Relaxed structures from a DFT study of an O vacancy holding one H in amorphous In-Ga oxide (In:Ga = 1:5)

They can include metastable forms and reference structures, such as a clean host or a free molecule. Learned potentials proposed many of the starting structures, and made any amorphous part.

A periodic cell (Ga60HIn12O107, charge +1), relaxed in r2SCAN:
180
Lattice="13.1346 0 0 0 13.1346 0 0 0 13.1346" pbc="T T T"
O 9.188 1.756 0.184
O 6.789 9.668 0.178
O 1.045 12.748 0.439
Ga 0.529 6.721 0.501
Ga 2.299 9.507 0.607
Ga 10.463 7.508 0.703
O 9.426 9.056 0.718
O 11.911 10.821 0.73
O 11.861 2.291 0.922
Ga 3.183 2.096 1.038
O 7.766 4.519 0.973
O 8.871 11.595 0.977
O 4.586 7.284 1.13
Ga 0.103 3.431 1.331
O 1.818 7.849 1.269
O 6.899 0.732 1.405
In 6.398 2.958 1.563
O 0.051 5.324 1.561
Ga 10.252 2.099 1.677
In 5.428 9.148 1.694
O 3.545 0.386 1.756
Ga 5.238 12.808 1.827
O 1.562 2.289 1.855
O 4.337 3.232 1.896
Ga 1.984 12.565 1.973
O 9.969 6.346 2.053
O 2.13 10.681 2.059
O 11.723 8.187 2.18
Ga 8.619 10.126 2.187
Ga 8.336 12.886 2.153
Ga 8.806 5.001 2.401
Ga 11.811 10.014 2.414
O 5.322 11.072 2.445
Ga 3.235 7.186 2.501
O 7.372 8.831 2.734
O 9.861 3.553 2.817
O 2.604 5.488 2.83
O 9.675 0.761 2.911
O 10.206 10.467 3.216
O 13.088 3.417 3.388
Ga 3.751 4.148 3.439
O 4.314 8.479 3.389
O 7.854 11.584 3.424
O 1.28 0.091 3.527
Ga 10.867 7.211 3.488
O 6.765 3.083 3.616
In 0.666 5.508 3.613
Ga 1.754 9.802 3.611
O 5.547 0.163 3.677
Ga 1.206 2.021 3.72
O 7.808 5.808 3.739
O 13.038 10.141 3.785
O 1.819 7.979 3.896
Ga 7.859 7.664 4.084
Ga 6.126 11.555 4.08
O 4.893 5.255 4.265
O 11.847 5.919 4.271
O 2.759 2.881 4.385
In 11.208 3.825 4.408
O 9.602 8.142 4.416
Ga 6.549 4.695 4.562
Ga 9.843 0.651 4.805
Ga 9.86 10.292 5.038
In 6.247 1.509 5.069
Ga 4.976 8.64 5.098
O 2.041 10.763 5.141
O 11.229 1.759 5.21
O 5.157 10.507 5.31
Ga 1.563 12.618 5.282
O 6.614 7.825 5.438
O 8.341 1.569 5.524
O 1.018 1.436 5.649
O 1.297 5.938 5.614
O 9.729 12.155 5.613
Ga 2.049 7.598 5.707
Ga 0.066 10.121 5.704
O 9.735 4.474 5.858
O 3.248 0.053 5.984
O 12.495 3.897 6.039
O 11.386 9.617 5.976
Ga 3.047 2.027 6.051
O 6.346 12.658 6.087
O 4.83 2.478 6.237
O 3.797 7.76 6.184
O 8.435 9.952 6.213
O 0.002 11.952 6.178
O 7.022 4.201 6.313
Ga 8.568 3.171 6.381
Ga 4.611 11.981 6.394
Ga 12.573 2.091 6.513
Ga 13.083 5.471 6.748
O 0.961 8.733 6.702
O 9.283 7.273 6.999
In 8.083 11.871 6.971
Ga 10.831 8.306 7.101
Ga 10.127 5.653 7.212
O 11.732 6.664 7.162
In 7.521 8.36 7.342
O 3.714 5.161 7.375
O 2.407 2.704 7.705
In 5.44 3.98 7.742
Ga 4.289 6.99 7.877
O 9.226 2.63 8.037
Ga 0.011 11.98 7.99
O 5.537 8.56 8.055
O 4.514 11.436 8.135
O 6.541 1.913 8.267
O 0.535 4.741 8.284
Ga 2.341 4.512 8.361
H 9.637 3.471 8.5
O 1.513 12.787 8.534
Ga 1.39 8.893 8.613
O 13.093 10.211 8.565
O 5.706 5.981 8.686
O 2.637 7.36 8.664
O 10.362 9.246 8.69
O 8.554 12.882 8.742
O 10.264 4.7 8.783
O 7.394 10.537 8.751
Ga 2.027 1.414 8.943
O 11.557 12.259 8.853
Ga 8.147 1.512 9.035
In 12.424 2.943 9.027
Ga 5.567 10.132 8.968
O 3.65 0.656 9.188
O 8.015 7.429 9.304
Ga 3.041 11.898 9.254
O 2.614 10.042 9.447
Ga 5.194 1.568 9.461
Ga 11.507 10.457 9.52
O 4.873 3.352 9.79
O 0.59 7.862 10.01
Ga 9.472 8.232 9.997
Ga 6.671 6.497 10.132
Ga 8.297 11.542 10.075
O 0.936 2.095 10.21
O 2.337 4.92 10.175
O 10.858 7.08 10.439
Ga 11.274 0.002 10.462
Ga 10.822 5.242 10.459
Ga 2.152 6.815 10.47
O 11.08 1.792 10.559
O 12.378 4.337 10.619
O 5.149 10.224 10.737
O 8.293 1.804 10.82
O 5.58 0.582 10.909
O 10.027 11.81 10.855
O 7.102 4.905 11.043
O 3.035 11.914 11.127
Ga 12.356 8.041 11.169
O 8.784 9.43 11.215
O 11.699 9.78 11.221
Ga 0.961 4.426 11.337
Ga 3.28 9.871 11.253
O 3.355 7.904 11.382
Ga 5.449 3.967 11.456
O 12.729 12.718 11.507
O 7.45 11.939 11.622
Ga 9.797 2.448 11.721
O 6.297 7.482 11.683
O 9.812 4.316 11.757
Ga 4.062 0.093 11.865
O 1.158 6.154 12.027
In 0.832 1.247 12.203
O 4.406 5.216 12.175
Ga 5.994 10.925 12.229
In 7.138 0.835 12.328
O 1.282 9.963 12.295
O 3.029 1.515 12.415
Ga 8.274 5.145 12.44
Ga 4.6 6.976 12.447
Ga 7.816 8.391 12.474
O 8.919 6.868 12.64
In 10.104 10.667 12.632
O 6.033 2.67 12.675
O 0.884 3.269 12.726
Ga 0.143 11.363 12.69
O 12.065 7.395 12.869
O 3.969 9.848 13.108
O 5.228 12.398 13.084

A periodic cell (Ga60HIn12O107, charge +1), relaxed in HSE06:
180
Lattice="13.1346 0 0 0 13.1346 0 0 0 13.1346" pbc="T T T"
O 9.193 1.762 0.183
O 6.777 9.656 0.163
Ga 0.528 6.718 0.504
O 1.041 12.77 0.457
Ga 2.292 9.508 0.607
Ga 10.458 7.511 0.705
O 9.435 9.059 0.723
O 11.897 10.829 0.742
Ga 3.184 2.091 1.049
O 11.852 2.292 0.956
O 7.773 4.513 0.971
O 8.875 11.584 0.982
O 4.576 7.299 1.117
Ga 0.1 3.422 1.326
O 1.814 7.849 1.267
O 6.894 0.726 1.392
In 6.394 2.965 1.559
O 0.077 5.31 1.557
Ga 10.239 2.099 1.685
In 5.441 9.14 1.692
O 3.55 0.387 1.766
Ga 5.238 12.798 1.821
O 1.571 2.313 1.859
O 4.338 3.234 1.895
O 9.974 6.338 2.046
Ga 1.987 12.571 1.98
O 2.128 10.689 2.059
Ga 8.328 12.877 2.145
O 11.71 8.194 2.186
Ga 8.625 10.122 2.192
Ga 8.808 5.002 2.396
Ga 11.795 10.014 2.422
O 5.321 11.062 2.435
Ga 3.236 7.198 2.501
O 7.382 8.825 2.723
O 9.855 3.554 2.824
O 9.654 0.761 2.912
O 2.606 5.504 2.855
O 10.196 10.459 3.238
O 13.089 3.412 3.397
Ga 3.748 4.15 3.435
O 4.364 8.445 3.385
O 7.844 11.578 3.413
O 1.287 0.104 3.53
Ga 10.864 7.202 3.482
O 6.758 3.071 3.604
In 0.665 5.478 3.611
Ga 1.735 9.828 3.611
O 5.558 0.151 3.674
Ga 1.211 2.026 3.722
O 7.797 5.803 3.726
O 13.025 10.143 3.791
O 1.86 8.019 3.893
Ga 7.861 7.657 4.072
Ga 6.12 11.543 4.067
O 11.851 5.906 4.241
O 4.899 5.23 4.272
O 2.764 2.879 4.386
In 11.204 3.827 4.404
O 9.6 8.119 4.414
Ga 6.552 4.679 4.554
Ga 9.829 0.659 4.804
In 6.249 1.498 5.057
Ga 4.983 8.637 5.099
Ga 9.862 10.311 5.059
O 2.018 10.784 5.137
O 11.213 1.766 5.214
O 5.147 10.511 5.299
Ga 1.554 12.634 5.288
O 6.629 7.845 5.432
O 8.331 1.583 5.516
O 1.012 1.44 5.648
O 1.277 5.965 5.595
O 9.707 12.168 5.618
Ga 2.056 7.609 5.695
Ga 0.069 10.13 5.712
O 9.732 4.472 5.852
O 3.249 0.056 5.981
Ga 3.067 2.025 6.046
O 12.484 3.902 6.028
O 11.387 9.618 5.98
O 6.347 12.655 6.095
O 4.85 2.471 6.229
O 3.804 7.757 6.186
O 8.452 9.959 6.244
O 0.001 11.958 6.195
O 7.021 4.201 6.308
Ga 8.565 3.175 6.379
Ga 4.613 11.983 6.393
Ga 12.57 2.104 6.498
Ga 13.086 5.468 6.74
O 0.98 8.744 6.698
O 9.284 7.274 6.997
In 8.074 11.873 6.984
O 11.727 6.655 7.142
Ga 10.83 8.299 7.091
Ga 10.121 5.654 7.198
In 7.527 8.351 7.33
O 3.721 5.154 7.395
O 2.428 2.691 7.702
In 5.446 3.982 7.735
Ga 4.294 6.989 7.877
O 9.217 2.648 8.036
Ga 0.02 11.976 8.004
O 5.559 8.567 8.05
O 4.509 11.418 8.126
O 6.54 1.921 8.287
O 0.547 4.717 8.256
Ga 2.346 4.498 8.367
H 9.617 3.494 8.491
O 1.53 12.773 8.53
Ga 1.404 8.887 8.615
O 13.113 10.204 8.553
O 5.719 5.986 8.672
O 2.65 7.362 8.674
O 10.386 9.224 8.69
O 8.565 12.9 8.736
O 10.207 4.728 8.777
O 7.394 10.578 8.769
Ga 2.044 1.396 8.928
O 11.577 12.23 8.894
Ga 8.151 1.524 9.034
In 12.442 2.905 9.031
Ga 5.581 10.135 8.967
O 3.665 0.648 9.185
O 8.02 7.448 9.3
Ga 3.053 11.887 9.257
Ga 5.191 1.58 9.473
O 2.613 10.039 9.461
Ga 11.539 10.422 9.511
O 4.883 3.365 9.786
O 0.589 7.864 10.013
Ga 9.482 8.232 9.998
Ga 6.684 6.5 10.117
Ga 8.298 11.584 10.083
O 0.945 2.06 10.195
O 2.311 4.919 10.175
Ga 10.81 5.231 10.438
Ga 2.145 6.813 10.472
O 10.854 7.067 10.455
Ga 11.276 13.118 10.492
O 11.079 1.774 10.566
O 12.369 4.326 10.58
O 5.151 10.225 10.732
O 8.297 1.8 10.82
O 5.565 0.617 10.935
O 10.006 11.833 10.897
O 7.106 4.919 11.045
O 3.045 11.914 11.122
Ga 12.352 8.028 11.175
O 8.793 9.416 11.224
O 11.681 9.763 11.211
Ga 0.935 4.43 11.335
Ga 3.291 9.866 11.254
O 3.342 7.898 11.388
Ga 5.458 3.979 11.453
O 12.733 12.723 11.532
O 7.425 11.962 11.617
Ga 9.798 2.444 11.718
O 9.809 4.311 11.745
O 6.292 7.48 11.665
Ga 4.059 0.089 11.873
O 1.131 6.151 12.021
In 0.849 1.239 12.191
O 4.412 5.222 12.168
Ga 5.992 10.927 12.226
In 7.135 0.853 12.325
O 1.264 9.984 12.32
O 3.024 1.505 12.433
Ga 8.28 5.144 12.44
Ga 4.6 6.978 12.44
Ga 7.806 8.385 12.458
In 10.101 10.657 12.636
O 6.052 2.692 12.677
O 0.845 3.252 12.704
O 8.905 6.868 12.656
Ga 0.139 11.381 12.727
O 12.065 7.399 12.881
O 3.955 9.843 13.1
O 5.211 12.384 13.086

A periodic cell (Ga60HIn12O107, charge +1), relaxed in r2SCAN:
180
Lattice="13.1346 0 0 0 13.1346 0 0 0 13.1346" pbc="T T T"
O 9.172 1.784 0.203
O 6.804 9.705 0.171
O 1.02 12.814 0.396
Ga 0.556 6.691 0.516
Ga 2.295 9.513 0.619
Ga 10.45 7.524 0.718
O 9.416 9.073 0.715
O 11.912 10.894 0.73
O 11.866 2.317 0.879
Ga 3.208 2.142 1.011
O 7.749 4.564 0.989
O 8.893 11.618 0.962
O 4.574 7.307 1.128
Ga 0.128 3.422 1.313
O 1.816 7.854 1.278
O 6.918 0.751 1.397
In 6.41 2.976 1.553
O 0.136 5.302 1.586
O 3.568 0.402 1.683
Ga 10.275 2.124 1.672
In 5.427 9.177 1.679
O 1.589 2.281 1.838
Ga 5.262 12.833 1.814
O 4.351 3.274 1.896
Ga 1.982 12.63 1.926
O 2.088 10.736 2.03
O 9.946 6.384 2.071
Ga 8.363 12.92 2.145
O 11.703 8.242 2.184
Ga 8.608 10.151 2.187
Ga 8.803 5.02 2.418
Ga 11.795 10.064 2.408
O 5.321 11.099 2.441
Ga 3.233 7.23 2.526
O 7.379 8.845 2.736
O 9.877 3.579 2.799
O 9.727 0.764 2.891
O 2.65 5.535 2.917
O 10.19 10.501 3.216
O 13.088 3.398 3.357
O 4.349 8.491 3.386
O 7.85 11.618 3.407
O 1.306 0.116 3.509
Ga 3.813 4.181 3.474
Ga 10.875 7.24 3.494
O 6.787 3.104 3.595
Ga 1.728 9.893 3.602
O 5.54 0.206 3.668
Ga 1.231 2.042 3.707
In 0.692 5.453 3.661
O 7.842 5.826 3.785
O 13.009 10.216 3.789
O 1.829 8.09 3.916
Ga 7.869 7.688 4.103
Ga 6.117 11.599 4.075
O 11.859 5.931 4.232
O 2.775 2.918 4.384
In 11.202 3.848 4.41
O 4.964 5.221 4.368
O 9.617 8.168 4.445
Ga 6.636 4.668 4.629
Ga 9.869 0.689 4.794
Ga 9.864 10.326 5.038
In 6.284 1.55 5.065
Ga 4.977 8.67 5.101
O 11.273 1.787 5.19
O 2.014 10.815 5.151
O 5.146 10.541 5.305
Ga 1.566 12.669 5.279
O 8.363 1.599 5.436
O 6.617 7.868 5.452
O 1.045 1.458 5.636
O 1.283 6.06 5.629
O 9.767 12.191 5.634
Ga 2.019 7.719 5.729
Ga 0.034 10.192 5.697
O 12.624 3.957 5.935
O 9.766 4.451 5.892
O 3.254 0.082 5.989
Ga 3.062 2.058 6.05
O 11.374 9.662 6.005
O 6.346 12.679 6.067
O 3.775 7.825 6.19
O 8.451 9.972 6.215
O 13.118 12.008 6.184
O 4.849 2.479 6.259
O 7.104 4.121 6.368
Ga 4.609 12.012 6.394
Ga 12.617 2.175 6.495
Ga 8.696 3.079 6.528
Ga 13.072 5.537 6.74
O 0.931 8.861 6.779
In 8.069 11.893 6.94
O 9.248 7.263 7.035
O 11.703 6.707 7.106
Ga 10.78 8.318 7.078
Ga 10.12 5.635 7.25
O 3.708 5.189 7.37
In 7.504 8.388 7.365
O 2.399 2.75 7.685
In 5.457 4.001 7.73
O 9.491 2.291 7.944
Ga 4.271 7.008 7.865
H 10.875 0.081 8.047
Ga 0.001 12.09 7.984
O 5.508 8.569 8.064
O 4.503 11.48 8.144
O 6.624 1.857 8.268
Ga 2.309 4.553 8.332
O 0.507 4.818 8.284
O 1.514 12.856 8.538
Ga 1.386 8.957 8.648
O 11.59 12.907 8.629
O 5.691 6 8.683
O 2.628 7.416 8.661
O 10.36 9.223 8.724
O 12.97 10.436 8.738
O 7.361 10.495 8.711
O 8.644 12.789 8.739
O 10.421 4.688 8.774
In 12.208 3.071 8.949
Ga 2.017 1.496 8.954
Ga 8.275 1.488 8.985
Ga 5.526 10.145 8.962
O 3.643 0.722 9.23
O 7.989 7.433 9.328
Ga 3.037 11.971 9.268
Ga 5.259 1.554 9.436
O 2.587 10.111 9.461
Ga 11.458 10.327 9.728
O 4.926 3.342 9.766
O 0.567 7.919 9.994
Ga 9.462 8.184 10.014
Ga 8.337 11.435 10.017
Ga 6.638 6.506 10.141
O 0.887 2.164 10.186
O 2.335 4.954 10.154
Ga 2.149 6.846 10.448
Ga 11.311 0.07 10.487
Ga 10.795 5.235 10.471
O 10.848 7.067 10.48
O 10.254 11.642 10.613
O 11.135 1.829 10.69
O 12.355 4.343 10.654
O 5.161 10.267 10.744
O 8.353 1.744 10.8
O 5.633 0.541 10.878
O 7.087 4.928 11.057
O 3.051 11.951 11.143
Ga 12.386 7.909 11.234
O 8.781 9.463 11.183
Ga 0.946 4.425 11.289
Ga 3.281 9.923 11.281
Ga 5.442 3.975 11.443
O 3.339 7.939 11.382
O 11.696 9.633 11.388
O 12.797 12.652 11.375
O 7.605 11.932 11.599
Ga 9.781 2.483 11.742
O 6.278 7.512 11.685
O 9.781 4.341 11.782
Ga 4.107 0.124 11.856
O 1.086 6.204 11.968
In 0.873 1.288 12.134
O 4.395 5.238 12.144
Ga 6.083 10.973 12.188
In 7.168 0.851 12.309
O 1.304 9.992 12.296
O 3.074 1.555 12.384
Ga 4.581 6.997 12.447
Ga 8.252 5.178 12.454
Ga 7.802 8.412 12.465
O 8.904 6.901 12.629
In 10.109 10.66 12.636
O 6.037 2.677 12.66
O 0.945 3.303 12.718
Ga 0.162 11.384 12.682
O 12.049 7.293 12.928
O 3.961 9.867 13.131
O 5.304 12.419 13.056

A periodic cell (Ga60HIn12O107, charge +1), relaxed in HSE06:
180
Lattice="13.1346 0 0 0 13.1346 0 0 0 13.1346" pbc="T T T"
O 9.176 1.79 0.199
O 6.796 9.696 0.158
O 1.018 12.832 0.411
Ga 0.558 6.69 0.521
Ga 2.289 9.514 0.622
Ga 10.448 7.521 0.722
O 9.425 9.071 0.721
O 11.904 10.894 0.739
O 11.859 2.321 0.913
Ga 3.207 2.134 1.024
O 7.756 4.555 0.984
O 8.907 11.606 0.958
O 4.567 7.319 1.118
Ga 0.127 3.414 1.315
O 1.812 7.856 1.283
O 6.914 0.743 1.379
In 6.404 2.983 1.548
O 0.157 5.292 1.581
O 3.572 0.399 1.693
Ga 10.262 2.127 1.677
In 5.435 9.171 1.675
O 1.595 2.296 1.848
Ga 5.263 12.822 1.806
O 4.349 3.273 1.894
Ga 1.983 12.636 1.935
O 2.085 10.744 2.032
O 9.947 6.376 2.068
Ga 8.36 12.91 2.127
O 11.69 8.243 2.192
Ga 8.614 10.146 2.187
Ga 8.801 5.018 2.415
Ga 11.782 10.061 2.415
O 5.314 11.089 2.432
Ga 3.237 7.236 2.527
O 7.385 8.84 2.724
O 9.871 3.58 2.806
O 9.705 0.765 2.888
O 2.647 5.546 2.93
O 10.182 10.489 3.233
O 13.094 3.4 3.369
O 4.39 8.46 3.383
O 7.838 11.609 3.382
O 1.31 0.126 3.514
Ga 3.803 4.181 3.467
Ga 10.868 7.232 3.492
O 6.772 3.095 3.584
Ga 1.714 9.913 3.602
O 5.555 0.193 3.662
Ga 1.232 2.046 3.714
In 0.688 5.439 3.654
O 7.823 5.82 3.767
O 12.999 10.209 3.793
O 1.867 8.124 3.919
Ga 7.866 7.68 4.088
Ga 6.113 11.586 4.06
O 11.861 5.92 4.204
O 2.779 2.913 4.386
In 11.198 3.851 4.407
O 4.959 5.205 4.362
O 9.61 8.145 4.446
Ga 6.627 4.658 4.616
Ga 9.852 0.7 4.79
In 6.282 1.538 5.051
Ga 4.982 8.667 5.102
Ga 9.865 10.339 5.055
O 1.994 10.832 5.147
O 11.256 1.794 5.191
O 5.139 10.544 5.292
Ga 1.558 12.682 5.286
O 8.35 1.615 5.427
O 6.63 7.886 5.446
O 1.036 1.462 5.638
O 1.266 6.084 5.606
O 9.739 12.202 5.628
Ga 2.026 7.73 5.725
Ga 0.036 10.198 5.702
O 12.604 3.964 5.934
O 9.757 4.459 5.879
O 3.256 0.084 5.984
Ga 3.078 2.056 6.047
O 11.374 9.663 6.01
O 6.347 12.671 6.071
O 4.864 2.475 6.247
O 3.781 7.826 6.196
O 8.465 9.976 6.243
O 13.118 12.007 6.199
O 7.092 4.133 6.361
Ga 4.611 12.011 6.391
Ga 12.606 2.183 6.486
Ga 8.681 3.095 6.514
Ga 13.078 5.537 6.729
O 0.946 8.872 6.782
In 8.061 11.894 6.947
O 11.707 6.707 7.082
O 9.258 7.262 7.051
Ga 10.784 8.317 7.082
Ga 10.132 5.633 7.234
O 3.715 5.184 7.389
In 7.513 8.377 7.352
O 2.417 2.738 7.687
In 5.458 4.003 7.723
O 9.456 2.333 7.944
Ga 4.275 7.009 7.869
Ga 0.008 12.082 7.996
H 10.872 0.041 8.077
O 5.532 8.576 8.058
O 4.495 11.462 8.133
O 6.61 1.849 8.281
Ga 2.317 4.54 8.341
O 0.524 4.811 8.259
O 1.529 12.84 8.53
O 11.61 12.914 8.645
O 5.698 6.005 8.677
O 2.639 7.42 8.674
Ga 1.391 8.95 8.657
O 10.377 9.21 8.733
O 12.965 10.436 8.75
O 7.363 10.536 8.724
O 8.665 12.808 8.723
O 10.446 4.7 8.758
Ga 2.023 1.478 8.944
In 12.228 3.069 8.944
Ga 8.268 1.502 8.98
Ga 5.541 10.149 8.96
O 3.648 0.714 9.232
O 7.989 7.452 9.327
Ga 3.045 11.96 9.269
Ga 5.25 1.562 9.447
O 2.58 10.108 9.475
Ga 11.457 10.322 9.736
O 4.94 3.353 9.761
O 0.566 7.914 10.002
Ga 9.467 8.185 10.017
Ga 8.343 11.478 10.014
Ga 6.645 6.511 10.131
O 0.892 2.128 10.179
O 2.317 4.952 10.158
Ga 11.323 0.069 10.5
Ga 10.798 5.225 10.458
Ga 2.146 6.843 10.454
O 10.841 7.056 10.495
O 12.362 4.338 10.635
O 10.258 11.642 10.615
O 11.123 1.821 10.692
O 5.164 10.268 10.739
O 8.349 1.738 10.797
O 5.619 0.568 10.9
O 7.091 4.942 11.058
O 3.062 11.946 11.138
Ga 12.378 7.902 11.237
O 8.791 9.451 11.197
Ga 0.938 4.429 11.302
Ga 3.289 9.92 11.284
Ga 5.453 3.986 11.438
O 3.332 7.935 11.387
O 11.682 9.62 11.388
O 12.796 12.658 11.401
O 7.593 11.95 11.59
Ga 9.773 2.48 11.735
O 6.276 7.51 11.674
O 9.774 4.337 11.761
Ga 4.104 0.115 11.863
O 1.082 6.199 11.975
In 0.892 1.281 12.125
O 4.405 5.245 12.136
Ga 6.089 10.974 12.18
In 7.163 0.867 12.305
O 1.294 10.012 12.318
O 3.073 1.541 12.403
Ga 4.582 7 12.443
Ga 8.257 5.177 12.453
Ga 7.797 8.406 12.456
O 8.894 6.9 12.646
In 10.114 10.64 12.638
O 6.053 2.696 12.66
O 0.924 3.284 12.71
Ga 0.16 11.4 12.712
O 12.052 7.297 12.937
O 3.95 9.858 13.128
O 5.293 12.404 13.055

A periodic cell (Ga60HIn12O107, charge +1), relaxed in r2SCAN:
180
Lattice="13.1346 0 0 0 13.1346 0 0 0 13.1346" pbc="T T T"
O 9.39 1.801 0.106
O 6.636 9.646 0.159
Ga 0.546 6.489 0.417
O 1.016 12.639 0.446
Ga 2.088 9.367 0.535
Ga 10.457 7.548 0.712
O 9.338 9.056 0.751
O 11.678 10.922 0.816
O 7.639 4.614 0.912
O 8.679 11.582 1.035
Ga 3.171 2.168 1.138
Ga 0.07 3.371 1.154
O 4.594 7.29 1.177
O 1.796 7.662 1.23
O 6.921 0.747 1.378
In 6.4 2.962 1.569
O 0.137 5.169 1.621
O 3.501 0.387 1.683
Ga 10.064 2.184 1.741
In 5.368 9.167 1.762
Ga 5.227 12.85 1.819
O 1.525 2.475 1.929
Ga 2.026 12.42 1.931
O 4.366 3.248 1.973
O 9.961 6.311 2.017
O 2.087 10.532 2.03
O 11.766 2.724 2.061
O 11.643 8.207 2.214
Ga 8.559 10.121 2.255
Ga 8.261 12.878 2.277
Ga 8.626 5.141 2.35
Ga 3.218 7.128 2.505
Ga 11.74 10.031 2.461
O 5.257 11.109 2.451
O 9.394 3.559 2.848
O 7.303 8.833 2.757
O 9.648 0.764 2.865
O 2.67 5.431 2.946
O 10.137 10.472 3.253
O 4.182 8.498 3.423
O 1.461 0.047 3.506
Ga 10.811 7.173 3.49
O 7.782 11.587 3.536
O 5.523 0.225 3.635
O 6.683 3.088 3.645
Ga 3.866 4.136 3.564
Ga 1.72 9.665 3.602
H 12.104 12.841 3.576
Ga 1.405 1.959 3.723
In 0.705 5.515 3.671
O 7.742 5.891 3.777
O 13.015 10.079 3.8
O 1.71 7.836 3.946
In 11.088 3.797 4.038
Ga 6.027 11.608 4.141
O 11.795 5.788 4.153
Ga 7.806 7.731 4.168
Ga 10.852 0.247 4.291
O 0.183 3.413 4.259
O 2.96 2.732 4.403
O 9.578 8.132 4.421
O 4.956 5.231 4.463
Ga 6.636 4.664 4.664
In 6.222 1.532 5.098
O 11.189 1.914 5.148
Ga 4.894 8.658 5.144
Ga 9.922 10.335 5.098
O 2.03 10.645 5.118
O 5.017 10.52 5.313
Ga 1.623 12.511 5.264
O 6.593 8.001 5.507
O 10.085 12.208 5.48
O 1.109 1.313 5.665
O 8.211 1.358 5.71
O 1.149 5.848 5.69
Ga 0.099 10.048 5.737
Ga 12.829 2.44 5.84
O 9.882 4.35 5.846
Ga 1.987 7.491 5.789
O 3.264 0 5.989
O 11.417 9.555 6.002
O 6.266 12.622 6.037
Ga 3.129 1.965 6.126
O 3.743 7.718 6.209
O 0.072 11.882 6.202
O 8.48 10.239 6.257
O 4.873 2.466 6.38
Ga 8.772 2.955 6.371
O 7.229 4.14 6.359
Ga 4.592 11.945 6.491
In 8.311 12.415 6.57
O 0.975 8.681 6.806
O 9.165 7.343 6.941
Ga 13.053 5.526 7.027
O 12.481 3.667 7.137
Ga 9.911 5.665 7.148
O 11.578 6.598 7.065
Ga 10.774 8.277 7.117
O 3.824 5.185 7.406
In 7.561 8.642 7.41
O 2.232 2.813 7.588
In 5.595 4.039 7.767
Ga 4.341 7.012 7.913
O 9.56 2.368 7.968
O 5.519 8.596 8.05
Ga 0.044 11.968 8.009
O 4.397 11.405 8.224
O 6.673 2.019 8.297
Ga 2.414 4.553 8.346
O 0.954 5.641 8.44
O 0.018 10.217 8.641
O 1.477 12.872 8.575
O 8.473 12.861 8.63
O 5.791 6.014 8.692
Ga 1.444 8.881 8.745
O 10.342 9.257 8.688
In 11.308 3.182 8.804
O 7.354 10.412 8.85
O 11.557 12.253 8.838
O 3.704 0.759 8.873
Ga 2.044 1.524 8.887
O 10.062 4.953 8.852
O 2.826 7.52 8.877
Ga 8.279 1.525 8.982
Ga 5.54 10.152 8.981
Ga 5.244 1.588 9.363
O 8.079 7.497 9.356
Ga 2.987 12.009 9.383
Ga 11.514 10.443 9.485
O 2.542 10.147 9.73
O 4.928 3.359 9.78
Ga 8.257 11.565 9.968
Ga 6.759 6.512 10.127
Ga 9.52 8.289 10.097
O 0.991 2.161 10.191
O 2.405 4.661 10.213
O 0.67 7.921 10.193
O 12.279 4.338 10.276
O 11.022 1.793 10.435
Ga 2.02 6.55 10.435
Ga 10.867 5.478 10.478
Ga 11.24 13.124 10.451
O 10.976 7.274 10.57
O 5.548 0.598 10.845
O 8.307 1.814 10.791
O 5.085 10.252 10.753
O 9.909 11.923 10.868
O 7.13 4.888 11.019
Ga 0.822 4.004 11.072
O 2.687 12.602 11.124
Ga 3.458 9.391 11.169
O 11.571 9.917 11.242
O 8.731 9.465 11.283
Ga 12.554 8.355 11.442
Ga 5.505 3.9 11.451
O 3.312 7.561 11.479
O 12.648 12.688 11.528
Ga 9.788 2.541 11.624
O 7.411 11.945 11.562
O 6.273 7.428 11.711
O 9.881 4.396 11.753
Ga 4.091 0.305 11.926
In 1.115 0.946 11.944
O 1.017 5.766 11.954
Ga 5.977 10.967 12.214
In 7.159 0.811 12.277
O 4.517 5.008 12.43
Ga 8.289 5.176 12.406
O 3.092 1.766 12.498
Ga 4.653 6.774 12.537
Ga 7.769 8.397 12.515
O 0.739 9.705 12.488
O 0.361 2.909 12.564
O 8.919 6.894 12.626
In 9.909 10.749 12.649
O 6.104 2.602 12.673
Ga 13.049 11.345 12.776
O 12.104 7.35 12.943
O 3.688 9.825 12.967
O 5.175 12.417 13.063
